Relaxed point defects in Ac4TeO5 (P-3m1)

Each is one defect in a periodic cell, named by the atoms that it adds and removes. Nearby atoms may have rearranged, and its site needn't be the most stable one. Unless it was free, the lattice is the bulk crystal's, which may come from another functional.

Ac in place of one O atom (Ac29O34Te7, charge -1), relaxed in r2SCAN:
70
Lattice="-8.4015 -7.2759 0 -10.5019 3.638 0 0 0 -14.0714" pbc="T T T"
Ac -12.634 -4.817 -12.663
Ac -14.674 -1.208 -12.677
Ac -10.543 -1.176 -12.688
Ac -6.244 -1.198 -12.668
Ac -2.12 -1.25 -12.676
Ac -8.414 2.372 -12.669
Ac -8.4 -4.839 -12.388
O -8.405 -2.284 -12.054
O -10.606 -6.123 -12.04
O -16.703 -2.499 -12.042
O -4.213 -2.461 -12.039
O -12.578 -2.423 -12.046
O -10.526 1.246 -12.037
O -6.299 1.212 -12.039
O -12.735 -4.837 -10.185
O -14.537 -1.283 -10.207
O -2.251 -1.319 -10.203
O -6.208 -1.096 -10.192
O -10.549 -1.029 -10.219
O -8.351 2.297 -10.194
Ac -10.804 -6.248 -9.6
Ac -16.492 -2.618 -9.604
Ac -8.422 -2.034 -9.626
Ac -4.3 -2.551 -9.502
Ac -12.463 -2.445 -9.506
Ac -10.562 1.357 -9.509
Ac -6.297 1.208 -9.429
Ac -8.391 -4.815 -8.241
Te -12.606 0.007 -7.051
Te -14.664 -3.638 -6.987
Te -8.415 0.029 -6.983
Te -4.224 -0.027 -6.987
Te -10.737 -3.513 -6.893
Te -6.049 -3.516 -6.877
Te -10.501 3.393 -6.893
Ac -12.604 -4.885 -4.569
Ac -14.669 -1.243 -4.574
Ac -10.491 -1.178 -4.58
Ac -6.33 -1.194 -4.57
Ac -2.135 -1.224 -4.588
Ac -8.372 2.439 -4.579
Ac -8.399 -4.851 -4.539
O -10.487 -6.077 -3.924
O -16.795 -2.409 -3.919
O -12.581 -2.438 -3.915
O -8.417 -2.431 -3.921
O -4.214 -2.439 -3.918
O -10.504 1.23 -3.925
O -6.298 1.21 -3.905
O -12.586 -4.868 -2.087
O -8.401 -4.849 -2.144
O -14.69 -1.224 -2.079
O -10.501 -1.202 -2.082
O -6.32 -1.223 -2.085
O -2.116 -1.219 -2.092
O -8.397 2.444 -2.098
Ac -12.593 -2.446 -1.458
Ac -4.214 -2.428 -1.464
Ac -10.492 1.232 -1.467
Ac -10.468 -6.06 -1.407
Ac -8.41 -2.452 -1.403
Ac -16.826 -2.409 -1.406
Ac -6.303 1.212 -1.437
O -8.409 -7.258 -0.058
O -14.661 -3.657 -0.059
O -8.416 0.058 -0.063
O -6.326 -3.661 -0.03
O -10.479 -3.648 -0.038
O -12.603 0.003 -0.01
O -4.231 -0.04 -0.05

Ac in place of one O atom (Ac29O34Te7, charge -3, atomic moments summing to 0.9 μB), loosely relaxed in r2SCAN:
70
Lattice="-8.4015 -7.2759 0 -10.5019 3.638 0 0 0 -14.0714" pbc="T T T"
O -12.599 -0.019 -14.059
Ac -2.132 -1.265 -12.672
Ac -12.632 -4.847 -12.633
Ac -14.648 -1.222 -12.646
Ac -10.545 -1.166 -12.643
Ac -6.26 -1.191 -12.633
Ac -8.415 2.38 -12.613
Ac -8.402 -4.836 -12.354
O -8.415 -2.342 -12.15
O -10.572 -6.147 -12.075
O -12.565 -2.461 -12.072
O -4.218 -2.455 -12.069
O -16.744 -2.443 -12.138
O -6.298 1.212 -12.083
O -10.553 1.247 -12.047
O -12.637 -4.992 -10.188
O -2.239 -1.341 -10.207
O -14.468 -1.161 -10.206
O -10.703 -1.088 -10.2
O -6.113 -1.081 -10.186
O -8.456 2.393 -10.174
Ac -10.747 -6.294 -9.564
Ac -16.398 -2.598 -9.609
Ac -8.425 -1.912 -9.642
Ac -12.532 -2.556 -9.516
Ac -4.291 -2.527 -9.48
Ac -10.518 1.291 -9.514
Ac -6.372 1.262 -9.485
Ac -8.359 -4.764 -8.37
Te -12.602 -0.011 -7.018
Te -4.242 -0.003 -6.974
Te -14.671 -3.647 -6.941
Te -10.691 -3.52 -6.87
Te -8.409 0.046 -6.939
Te -10.508 3.446 -6.911
Te -6.06 -3.518 -6.845
Ac -12.599 -4.885 -4.562
Ac -14.665 -1.24 -4.555
Ac -10.495 -1.181 -4.563
Ac -6.334 -1.186 -4.557
Ac -2.138 -1.225 -4.582
Ac -8.384 2.453 -4.576
Ac -8.397 -4.846 -4.548
O -10.477 -6.084 -3.91
O -12.579 -2.451 -3.897
O -16.798 -2.394 -3.9
O -8.417 -2.435 -3.9
O -4.224 -2.433 -3.905
O -10.514 1.236 -3.917
O -6.307 1.219 -3.898
O -12.585 -4.888 -2.093
O -8.403 -4.852 -2.132
O -14.682 -1.226 -2.076
O -10.5 -1.204 -2.079
O -6.333 -1.209 -2.087
O -2.125 -1.225 -2.088
O -8.397 2.454 -2.112
Ac -10.482 1.243 -1.451
Ac -10.46 -6.063 -1.389
Ac -12.583 -2.467 -1.435
Ac -8.413 -2.462 -1.37
Ac -16.824 -2.4 -1.373
Ac -4.241 -2.431 -1.443
Ac -6.317 1.223 -1.421
O -14.656 -3.665 -0.1
O -10.531 -3.651 -0.103
O -6.271 -3.616 -0.122
O -4.248 -0.044 -0.051
O -8.428 0.086 -0.09
O -10.509 3.587 -0.116

Ac in place of one O atom (Ac29O34Te7, charge +2, atomic moments summing to 0.4 μB), loosely relaxed in r2SCAN:
70
Lattice="-8.4015 -7.2759 0 -10.5019 3.638 0 0 0 -14.0714" pbc="T T T"
O -8.42 -7.194 -14.069
O -6.373 -3.703 -14.053
O -12.59 0.003 -14.061
Ac -12.645 -4.826 -12.672
Ac -14.678 -1.205 -12.7
Ac -10.545 -1.173 -12.708
Ac -6.25 -1.186 -12.684
Ac -2.106 -1.232 -12.7
Ac -8.401 2.374 -12.678
Ac -8.398 -4.847 -12.61
O -10.545 -6.072 -11.969
O -16.762 -2.46 -11.974
O -12.585 -2.421 -12.024
O -8.401 -2.357 -11.995
O -4.209 -2.446 -12.031
O -10.514 1.242 -12.019
O -6.301 1.206 -12.003
O -12.691 -4.84 -10.17
O -2.184 -1.26 -10.2
O -14.621 -1.241 -10.201
O -6.248 -1.165 -10.182
O -10.528 -1.095 -10.204
O -8.367 2.346 -10.173
Ac -10.794 -6.218 -9.599
Ac -16.498 -2.628 -9.599
Ac -8.423 -2.058 -9.626
Ac -4.213 -2.479 -9.543
Ac -12.546 -2.411 -9.534
Ac -10.551 1.286 -9.527
Ac -6.297 1.202 -9.446
Ac -8.396 -4.803 -7.952
Te -12.61 -0.003 -7.074
Te -14.68 -3.653 -7.02
Te -5.969 -3.482 -6.951
Te -8.417 0.017 -7.018
Te -4.219 -0.015 -7.026
Te -10.816 -3.473 -6.94
Te -10.49 3.344 -6.935
Ac -12.618 -4.891 -4.575
Ac -14.653 -1.251 -4.582
Ac -10.498 -1.168 -4.584
Ac -6.321 -1.194 -4.574
Ac -2.144 -1.24 -4.59
Ac -8.368 2.427 -4.577
Ac -8.402 -4.858 -4.45
O -10.49 -6.074 -3.937
O -16.799 -2.408 -3.933
O -12.578 -2.446 -3.935
O -8.411 -2.437 -3.935
O -4.221 -2.448 -3.94
O -10.503 1.232 -3.94
O -6.303 1.199 -3.927
O -12.604 -4.863 -2.097
O -8.402 -4.851 -2.106
O -14.678 -1.226 -2.084
O -10.504 -1.195 -2.089
O -6.304 -1.224 -2.084
O -2.122 -1.229 -2.095
O -8.401 2.432 -2.1
Ac -12.586 -2.448 -1.474
Ac -4.206 -2.437 -1.477
Ac -10.497 1.227 -1.479
Ac -10.512 -6.076 -1.437
Ac -16.787 -2.432 -1.435
Ac -8.409 -2.413 -1.431
Ac -6.307 1.21 -1.45
O -14.698 -3.653 -0.026
O -10.44 -3.673 -0.008
O -8.405 0.029 -0.036
O -4.202 -0.004 -0.01

Ac in place of one O atom (Ac29O34Te7, charge -2, atomic moments summing to 0.4 μB), loosely relaxed in r2SCAN:
70
Lattice="-8.4015 -7.2759 0 -10.5019 3.638 0 0 0 -14.0714" pbc="T T T"
O -12.582 -0.007 -14.064
Ac -12.623 -4.83 -12.662
Ac -2.115 -1.271 -12.675
Ac -14.665 -1.222 -12.676
Ac -10.536 -1.164 -12.656
Ac -6.233 -1.196 -12.644
Ac -8.401 2.379 -12.644
Ac -8.414 -4.835 -12.345
O -10.603 -6.148 -12.057
O -16.725 -2.461 -12.07
O -12.58 -2.447 -12.063
O -8.397 -2.337 -12.134
O -6.284 1.222 -12.068
O -4.194 -2.483 -12.047
O -10.523 1.26 -12.033
O -12.732 -4.882 -10.194
O -14.538 -1.306 -10.21
O -2.217 -1.336 -10.205
O -10.667 -1.054 -10.204
O -6.075 -1.119 -10.189
O -8.304 2.455 -10.191
Ac -10.797 -6.286 -9.59
Ac -16.534 -2.547 -9.566
Ac -8.403 -1.914 -9.641
Ac -4.254 -2.569 -9.499
Ac -12.476 -2.492 -9.507
Ac -6.346 1.184 -9.466
Ac -10.481 1.321 -9.518
Ac -8.447 -4.746 -8.303
Te -14.683 -3.647 -6.975
Te -12.594 0.011 -7.033
Te -4.241 -0.018 -6.973
Te -10.755 -3.516 -6.851
Te -6.061 -3.521 -6.87
Te -8.419 0.036 -6.934
Te -10.51 3.445 -6.914
Ac -12.617 -4.893 -4.553
Ac -14.665 -1.24 -4.569
Ac -10.495 -1.18 -4.56
Ac -6.342 -1.197 -4.57
Ac -2.132 -1.224 -4.587
Ac -8.388 2.45 -4.583
Ac -8.406 -4.85 -4.546
O -10.49 -6.079 -3.916
O -12.586 -2.452 -3.9
O -16.798 -2.394 -3.916
O -8.42 -2.44 -3.908
O -4.221 -2.44 -3.922
O -10.507 1.235 -3.92
O -6.316 1.208 -3.905
O -12.595 -4.886 -2.078
O -8.405 -4.853 -2.134
O -14.678 -1.23 -2.081
O -10.5 -1.206 -2.077
O -6.327 -1.219 -2.096
O -2.121 -1.226 -2.096
O -8.395 2.456 -2.113
Ac -4.232 -2.432 -1.459
Ac -10.482 1.243 -1.456
Ac -10.465 -6.072 -1.401
Ac -12.579 -2.461 -1.441
Ac -8.41 -2.454 -1.38
Ac -16.822 -2.4 -1.4
Ac -6.322 1.209 -1.43
O -14.67 -3.658 -0.062
O -10.511 -3.657 -0.072
O -6.274 -3.635 -0.089
O -4.244 -0.063 -0.051
O -8.42 0.075 -0.092
O -10.51 3.613 -0.094

Ac in place of one Te atom (Ac29O35Te6, charge +1, atomic moments summing to 0.9 μB), relaxed in r2SCAN:
70
Lattice="-8.4015 -7.2759 0 -10.5019 3.638 0 0 0 -14.0714" pbc="T T T"
O -14.564 -3.612 -14.031
O -10.575 -3.595 -13.96
O -12.628 -0.061 -14.028
Ac -8.488 -4.811 -12.714
Ac -2.13 -1.224 -12.667
Ac -8.366 2.376 -12.738
Ac -12.649 -4.778 -12.597
Ac -10.519 -1.294 -12.614
Ac -14.594 -1.171 -12.644
Ac -6.31 -1.23 -12.572
O -16.802 -2.402 -12.208
O -10.491 1.187 -12.097
O -10.552 -6.069 -12.039
O -8.4 -2.421 -11.955
O -6.294 1.193 -11.979
O -12.601 -2.41 -11.864
O -4.215 -2.419 -11.944
O -8.428 -4.809 -10.261
O -8.368 2.413 -10.286
O -2.124 -1.238 -10.193
O -12.648 -4.82 -10.095
O -10.504 -1.264 -10.115
O -14.658 -1.185 -10.146
O -6.32 -1.215 -10.06
Ac -16.788 -2.403 -9.786
Ac -10.507 1.198 -9.662
Ac -10.513 -6.072 -9.606
Ac -8.417 -2.439 -9.454
Ac -6.319 1.222 -9.467
Ac -12.607 -2.422 -9.388
Ac -4.205 -2.431 -9.442
Te -6.445 -3.865 -7.056
Te -10.414 -3.806 -7.014
Te -14.953 -3.615 -7.037
Ac -18.432 -3.545 -7.039
Te -4.06 -0.021 -7.049
Te -12.516 0.137 -7.032
Te -8.521 0.238 -7.018
Ac -6.31 -1.208 -4.689
Ac -12.602 -4.865 -4.633
Ac -14.729 -1.218 -4.618
Ac -10.511 -1.202 -4.617
Ac -2.099 -1.221 -4.482
Ac -8.427 -4.818 -4.378
Ac -8.378 2.409 -4.308
O -4.255 -2.452 -3.988
O -12.62 -2.431 -4.014
O -8.403 -2.358 -3.953
O -10.535 -6.069 -3.874
O -6.257 1.185 -3.935
O -16.799 -2.397 -3.801
O -10.495 1.169 -3.824
O -6.301 -1.198 -2.213
O -12.597 -4.849 -2.138
O -2.126 -1.252 -2.052
O -14.699 -1.219 -2.11
O -10.523 -1.229 -2.105
O -8.431 -4.817 -1.948
O -8.382 2.432 -1.883
Ac -12.615 -2.447 -1.504
Ac -4.28 -2.436 -1.485
Ac -8.368 -2.323 -1.453
Ac -10.55 -6.104 -1.4
Ac -10.547 1.17 -1.37
Ac -6.209 1.152 -1.433
Ac -16.786 -2.359 -1.338
O -6.279 -3.517 -0.093
O -4.251 -0.031 -0.09
O -8.336 -0.08 -0.028
O -0.121 -0.015 -0.007

Ac in place of one Te atom (Ac29O35Te6, charge +3), relaxed in r2SCAN:
70
Lattice="-8.4015 -7.2759 0 -10.5019 3.638 0 0 0 -14.0714" pbc="T T T"
O -10.501 3.632 -14.069
O -14.61 -3.622 -14.038
O -10.567 -3.568 -14.027
O -12.637 -0.087 -14.031
Ac -8.409 -4.809 -12.713
Ac -2.131 -1.238 -12.706
Ac -8.373 2.41 -12.704
Ac -12.695 -4.776 -12.632
Ac -10.527 -1.326 -12.63
Ac -14.597 -1.169 -12.631
Ac -6.3 -1.209 -12.552
O -10.548 -6.05 -12.117
O -16.771 -2.394 -12.117
O -10.494 1.166 -12.106
O -8.39 -2.434 -11.936
O -4.195 -2.405 -11.928
O -6.323 1.212 -11.927
O -12.606 -2.425 -11.846
O -8.41 -4.855 -10.213
O -2.087 -1.212 -10.201
O -8.412 2.438 -10.201
O -12.651 -4.821 -10.111
O -10.509 -1.268 -10.113
O -14.656 -1.186 -10.112
O -6.301 -1.211 -10.026
Ac -10.56 -6.034 -9.734
Ac -16.755 -2.386 -9.733
Ac -10.5 1.149 -9.72
Ac -12.606 -2.426 -9.385
Ac -8.405 -2.44 -9.45
Ac -4.187 -2.419 -9.442
Ac -6.318 1.224 -9.442
Ac -8.411 -7.248 -7.027
Te -10.366 -3.891 -7.041
Te -6.461 -3.87 -7.047
Te -15.001 -3.621 -7.04
Te -3.904 -0.021 -7.048
Te -12.454 0.226 -7.032
Te -8.529 0.246 -7.043
Ac -6.302 -1.212 -4.69
Ac -12.59 -4.863 -4.632
Ac -14.719 -1.218 -4.634
Ac -10.5 -1.198 -4.627
Ac -8.352 2.399 -4.353
Ac -8.406 -4.787 -4.344
Ac -2.148 -1.25 -4.349
O -12.604 -2.428 -4.05
O -8.396 -2.37 -3.957
O -4.249 -2.448 -3.964
O -6.26 1.184 -3.968
O -10.496 -6.075 -3.87
O -16.819 -2.423 -3.872
O -10.497 1.217 -3.866
O -6.302 -1.211 -2.227
O -12.586 -4.85 -2.149
O -14.71 -1.229 -2.148
O -10.516 -1.202 -2.143
O -8.414 -4.806 -1.957
O -2.135 -1.244 -1.962
O -8.359 2.414 -1.967
Ac -12.605 -2.428 -1.523
Ac -10.543 -6.049 -1.368
Ac -4.309 -2.465 -1.446
Ac -16.769 -2.402 -1.368
Ac -8.382 -2.308 -1.442
Ac -6.216 1.142 -1.446
Ac -10.496 1.171 -1.368
O -6.265 -3.551 -0.042
O -8.348 -0.066 -0.05
O -4.296 -0.01 -0.042

Ac in place of one Te atom (Ac29O35Te6, charge +5), relaxed in r2SCAN:
70
Lattice="-8.4015 -7.2759 0 -10.5019 3.638 0 0 0 -14.0714" pbc="T T T"
O -4.285 -0.027 -14.011
O -14.768 -3.67 -13.932
O -8.402 -7.261 -13.809
Ac -12.806 -4.852 -12.599
Ac -8.389 -4.919 -12.606
Ac -10.457 -1.52 -12.625
Ac -14.553 -1.166 -12.606
Ac -2.176 -1.108 -12.627
Ac -8.408 2.536 -12.614
Ac -6.335 -1.26 -12.519
O -10.525 1.054 -12.204
O -10.615 -5.991 -11.998
O -16.71 -2.359 -11.966
O -4.158 -2.385 -11.87
O -8.344 -2.561 -11.837
O -12.606 -2.509 -11.847
O -6.465 1.207 -11.834
O -12.743 -4.885 -10.064
O -10.488 -1.461 -10.108
O -1.956 -1.166 -10.071
O -14.572 -1.146 -10.072
O -8.404 -5.007 -10.04
O -6.311 -1.228 -9.991
Ac -10.578 0.894 -9.877
O -8.732 2.537 -9.848
Ac -10.645 -6.003 -9.592
Ac -16.643 -2.261 -9.607
Ac -12.617 -2.504 -9.359
Ac -8.371 -2.544 -9.367
Ac -4.172 -2.38 -9.381
Ac -6.393 1.177 -9.369
Ac -10.154 3.03 -7.391
Te -10.437 -3.901 -7.019
Te -6.366 -3.802 -7.009
Te -14.988 -3.657 -6.998
Te -4.097 -0.007 -7.017
Te -8.547 0.171 -6.968
Te -12.375 0.258 -6.995
O -10.445 3.267 -5.233
Ac -10.465 -1.495 -4.763
Ac -12.647 -4.894 -4.593
Ac -6.321 -1.277 -4.646
Ac -14.659 -1.185 -4.626
Ac -8.364 -5.038 -4.486
Ac -2.241 -1.115 -4.447
Ac -8.238 2.469 -4.297
O -12.581 -2.477 -4.054
O -8.404 -2.555 -4.015
O -10.6 -6.042 -3.86
O -4.239 -2.434 -3.939
O -6.264 1.126 -3.891
O -16.649 -2.44 -3.847
O -10.503 -0.993 -2.386
O -6.292 -1.267 -2.184
O -12.649 -4.857 -2.062
O -8.386 -4.945 -2.052
O -14.648 -1.223 -2.131
O -1.993 -1.272 -2.039
O -8.49 2.335 -1.946
Ac -12.549 -2.389 -1.55
Ac -8.374 -2.43 -1.517
Ac -10.543 -6.005 -1.394
Ac -4.242 -2.475 -1.444
Ac -16.721 -2.357 -1.364
Ac -6.276 1.073 -1.401
Ac -10.523 1.092 -1.067
O -6.244 -3.635 -0.065
O -10.461 -3.55 -0.107
O -12.583 -0.178 -0.033
O -8.406 -0.243 -0.037

Ac in place of one Te atom (Ac29O35Te6, charge -1), loosely relaxed in r2SCAN:
70
Lattice="-8.4015 -7.2759 0 -10.5019 3.638 0 0 0 -14.0714" pbc="T T T"
O -14.569 -3.611 -14.024
O -10.552 -3.606 -13.98
O -12.625 -0.05 -14.036
Ac -8.487 -4.807 -12.699
Ac -2.136 -1.214 -12.651
Ac -8.373 2.381 -12.742
Ac -12.632 -4.786 -12.593
Ac -10.512 -1.268 -12.61
Ac -14.613 -1.182 -12.635
Ac -6.316 -1.233 -12.584
O -16.818 -2.417 -12.22
O -10.506 1.2 -12.081
O -10.551 -6.074 -12.031
O -8.405 -2.4 -11.969
O -4.226 -2.422 -11.971
O -6.28 1.192 -12.021
O -12.587 -2.408 -11.896
O -8.482 -4.759 -10.283
O -8.354 2.373 -10.334
O -2.162 -1.25 -10.194
O -14.62 -1.18 -10.163
O -12.657 -4.813 -10.112
O -10.495 -1.236 -10.13
O -6.326 -1.171 -10.088
Ac -16.829 -2.419 -9.761
Ac -10.476 -6.085 -9.569
Ac -10.526 1.254 -9.631
Ac -4.244 -2.457 -9.452
Ac -8.407 -2.433 -9.465
Ac -6.32 1.241 -9.482
Ac -12.592 -2.418 -9.405
Te -6.428 -3.838 -7.066
Te -4.105 -0.022 -7.054
Te -10.454 -3.747 -7.02
Te -14.861 -3.617 -7.031
Ac -18.105 -3.444 -6.996
Te -12.567 0.096 -7.047
Te -8.515 0.218 -7.034
Ac -6.297 -1.202 -4.674
Ac -12.603 -4.851 -4.621
Ac -14.754 -1.226 -4.607
Ac -10.517 -1.231 -4.611
Ac -2.054 -1.226 -4.521
Ac -8.495 -4.833 -4.412
Ac -8.395 2.41 -4.302
O -4.276 -2.467 -3.976
O -12.654 -2.417 -3.986
O -8.372 -2.335 -3.955
O -10.593 -6.119 -3.879
O -6.251 1.167 -3.9
O -16.793 -2.406 -3.768
O -10.499 1.115 -3.806
O -6.297 -1.203 -2.173
O -12.614 -4.852 -2.111
O -2.12 -1.264 -2.059
O -14.7 -1.217 -2.08
O -10.524 -1.241 -2.084
O -8.429 -4.83 -1.977
O -8.386 2.424 -1.857
Ac -12.612 -2.452 -1.49
Ac -4.265 -2.442 -1.49
Ac -8.383 -2.35 -1.469
Ac -10.546 -6.111 -1.421
Ac -6.214 1.149 -1.42
Ac -10.557 1.16 -1.375
Ac -16.805 -2.36 -1.343
O -6.301 -3.534 -0.087
O -4.227 -0.032 -0.082
O -8.363 -0.087 -0.013
O -0.133 -0.007 -0.014

Ac in place of one Te atom (Ac29O35Te6, charge +2, atomic moments summing to 0.4 μB), relaxed in r2SCAN:
70
Lattice="-8.4015 -7.2759 0 -10.5019 3.638 0 0 0 -14.0714" pbc="T T T"
O -14.646 -3.602 -13.999
O -10.562 -3.553 -14.047
O -12.611 -0.11 -13.977
Ac -12.704 -4.774 -12.658
Ac -8.358 -4.806 -12.701
Ac -2.112 -1.284 -12.734
Ac -8.361 2.456 -12.671
Ac -10.529 -1.312 -12.624
Ac -14.616 -1.199 -12.595
Ac -6.296 -1.188 -12.565
O -10.537 -6.064 -12.192
O -10.471 1.176 -12.094
O -16.775 -2.387 -12.031
O -8.379 -2.42 -11.953
O -4.201 -2.416 -11.958
O -12.602 -2.433 -11.857
O -6.314 1.218 -11.935
O -8.415 -4.835 -10.228
O -2.094 -1.227 -10.243
O -8.381 2.435 -10.188
O -12.646 -4.816 -10.148
O -10.494 -1.263 -10.114
O -14.65 -1.188 -10.087
O -6.286 -1.205 -10.053
Ac -10.556 -6.037 -9.801
Ac -10.473 1.169 -9.692
Ac -16.785 -2.41 -9.601
Ac -8.389 -2.437 -9.454
Ac -4.181 -2.418 -9.459
Ac -12.592 -2.427 -9.39
Ac -6.304 1.231 -9.441
Te -10.374 -3.904 -7.055
Te -8.487 0.17 -7.058
Te -6.396 -3.795 -7.037
Te -14.828 -3.616 -7.03
Te -3.965 -0.014 -7.04
Ac -0.569 -0.021 -7.034
Te -12.458 0.25 -7.025
Ac -6.306 -1.216 -4.687
Ac -12.584 -4.859 -4.613
Ac -14.704 -1.213 -4.629
Ac -10.487 -1.196 -4.628
Ac -8.371 2.431 -4.475
Ac -8.389 -4.82 -4.389
Ac -2.152 -1.257 -4.271
O -12.582 -2.419 -4.027
O -8.402 -2.391 -3.961
O -6.256 1.188 -3.986
O -4.258 -2.452 -3.925
O -16.786 -2.405 -3.884
O -10.487 1.201 -3.858
O -10.515 -6.08 -3.829
O -6.315 -1.221 -2.217
O -12.596 -4.834 -2.112
O -14.694 -1.223 -2.129
O -10.504 -1.2 -2.141
O -8.413 -4.825 -1.984
O -8.352 2.428 -2.045
O -2.118 -1.246 -1.88
Ac -12.591 -2.404 -1.511
Ac -8.39 -2.338 -1.451
Ac -6.247 1.141 -1.48
Ac -4.332 -2.465 -1.418
Ac -16.767 -2.419 -1.403
Ac -10.422 1.179 -1.377
Ac -10.536 -6.029 -1.341
O -6.292 -3.568 -0.052
O -8.342 -0.043 -0.092
O -4.335 -0.029 -0.061
O -18.823 -3.64 0

Ac in place of one Te atom (Ac29O35Te6, charge +4, atomic moments summing to 0.3 μB), relaxed in r2SCAN:
70
Lattice="-8.4015 -7.2759 0 -10.5019 3.638 0 0 0 -14.0714" pbc="T T T"
O -14.72 -3.655 -13.953
O -4.286 -0.025 -14.016
O -8.418 -7.264 -13.801
Ac -10.463 -1.51 -12.655
Ac -12.777 -4.856 -12.598
Ac -8.414 -4.927 -12.612
Ac -14.56 -1.156 -12.617
Ac -2.137 -1.136 -12.633
Ac -8.417 2.504 -12.642
Ac -6.319 -1.257 -12.523
O -10.509 1.045 -12.186
O -10.612 -6.024 -11.969
O -16.71 -2.372 -11.992
O -8.344 -2.556 -11.859
O -12.609 -2.496 -11.865
O -4.142 -2.379 -11.867
O -6.457 1.209 -11.843
O -12.729 -4.879 -10.064
O -10.487 -1.469 -10.14
O -1.925 -1.169 -10.051
O -14.588 -1.145 -10.087
O -8.405 -5.012 -10.042
O -6.305 -1.231 -9.998
Ac -10.553 0.88 -9.863
O -8.699 2.527 -9.89
Ac -10.64 -6.007 -9.574
Ac -16.647 -2.273 -9.633
Ac -12.619 -2.492 -9.375
Ac -8.372 -2.54 -9.384
Ac -4.158 -2.38 -9.386
Ac -6.39 1.179 -9.38
Ac -10.159 3.05 -7.435
Te -10.462 -3.821 -7.017
Te -6.363 -3.794 -7.021
Te -15 -3.648 -7.004
Te -4.083 -0.016 -7.022
Te -8.547 0.141 -7.004
Te -12.389 0.23 -7.03
O -10.453 3.433 -5.333
Ac -10.475 -1.414 -4.652
Ac -12.65 -4.896 -4.592
Ac -6.314 -1.26 -4.647
Ac -14.675 -1.193 -4.613
Ac -8.382 -5.003 -4.492
Ac -2.162 -1.147 -4.439
Ac -8.326 2.451 -4.289
O -12.604 -2.474 -4.023
O -8.388 -2.508 -3.988
O -4.218 -2.431 -3.95
O -10.595 -6.046 -3.857
O -6.299 1.144 -3.905
O -16.683 -2.422 -3.833
O -6.282 -1.264 -2.189
O -10.505 -1.205 -2.201
O -12.652 -4.877 -2.072
O -14.664 -1.221 -2.121
O -8.394 -4.931 -2.035
O -2.021 -1.25 -2.003
O -8.469 2.374 -1.9
Ac -4.232 -2.464 -1.455
Ac -12.602 -2.444 -1.516
Ac -8.348 -2.443 -1.495
Ac -10.549 -6.018 -1.396
Ac -16.733 -2.361 -1.367
Ac -6.285 1.081 -1.412
Ac -10.527 1.049 -1.198
O -6.232 -3.615 -0.052
O -10.487 -3.641 0.001
O -12.599 -0.152 -0.027
O -8.372 -0.211 -0.046

Ac in place of one Te atom (Ac29O35Te6, charge -2, atomic moments summing to 0.2 μB), loosely relaxed in r2SCAN:
70
Lattice="-8.4015 -7.2759 0 -10.5019 3.638 0 0 0 -14.0714" pbc="T T T"
O -10.575 -3.597 -13.995
O -12.663 -0.053 -14.049
Ac -8.483 -4.794 -12.679
Ac -2.133 -1.235 -12.663
Ac -8.362 2.369 -12.689
Ac -12.658 -4.772 -12.572
Ac -10.516 -1.271 -12.609
Ac -6.309 -1.256 -12.558
Ac -14.624 -1.177 -12.58
O -16.871 -2.439 -12.271
O -10.556 -6.096 -12.076
O -10.526 1.179 -12.1
O -8.428 -2.401 -12.002
O -4.203 -2.389 -11.997
O -6.285 1.176 -12.047
O -12.564 -2.401 -11.919
O -8.563 -4.804 -10.28
O -8.475 2.288 -10.292
O -2.155 -1.276 -10.213
O -12.539 -4.883 -10.11
O -10.48 -1.28 -10.134
O -14.49 -1.087 -10.116
O -6.344 -1.072 -10.082
Ac -16.72 -2.358 -9.811
Ac -10.49 -6.132 -9.58
Ac -10.55 1.184 -9.618
Ac -8.356 -2.478 -9.487
Ac -4.291 -2.426 -9.456
Ac -6.341 1.33 -9.495
Ac -12.618 -2.47 -9.42
Ac -18.191 -3.422 -7.068
Te -10.392 -3.808 -7.002
Te -6.422 -3.838 -7.018
Te -14.879 -3.597 -6.988
Te -4.123 -0.01 -7.041
Te -12.583 0.083 -7.009
Te -8.49 0.235 -7.024
Ac -6.315 -1.212 -4.667
Ac -12.619 -4.866 -4.617
Ac -14.727 -1.212 -4.592
Ac -10.513 -1.213 -4.611
Ac -2.051 -1.192 -4.534
Ac -8.42 -4.86 -4.368
Ac -8.407 2.441 -4.329
O -12.61 -2.431 -3.978
O -4.266 -2.447 -3.968
O -10.583 -6.054 -3.853
O -8.413 -2.357 -3.923
O -6.264 1.171 -3.905
O -10.505 1.12 -3.823
O -16.768 -2.377 -3.744
O -6.313 -1.206 -2.186
O -12.615 -4.845 -2.116
O -2.124 -1.254 -2.083
O -14.688 -1.21 -2.092
O -10.523 -1.237 -2.084
O -8.432 -4.823 -1.932
O -8.383 2.426 -1.899
Ac -12.62 -2.441 -1.465
Ac -4.264 -2.435 -1.474
Ac -10.552 -6.113 -1.386
Ac -8.381 -2.337 -1.437
Ac -10.543 1.192 -1.377
Ac -6.228 1.152 -1.412
Ac -16.779 -2.376 -1.304
O -6.278 -3.535 -0.098
O -0.132 -0.065 -0.068
O -4.241 -0.04 -0.131
O -14.584 -3.6 -0.007
O -8.357 -0.07 -0.041
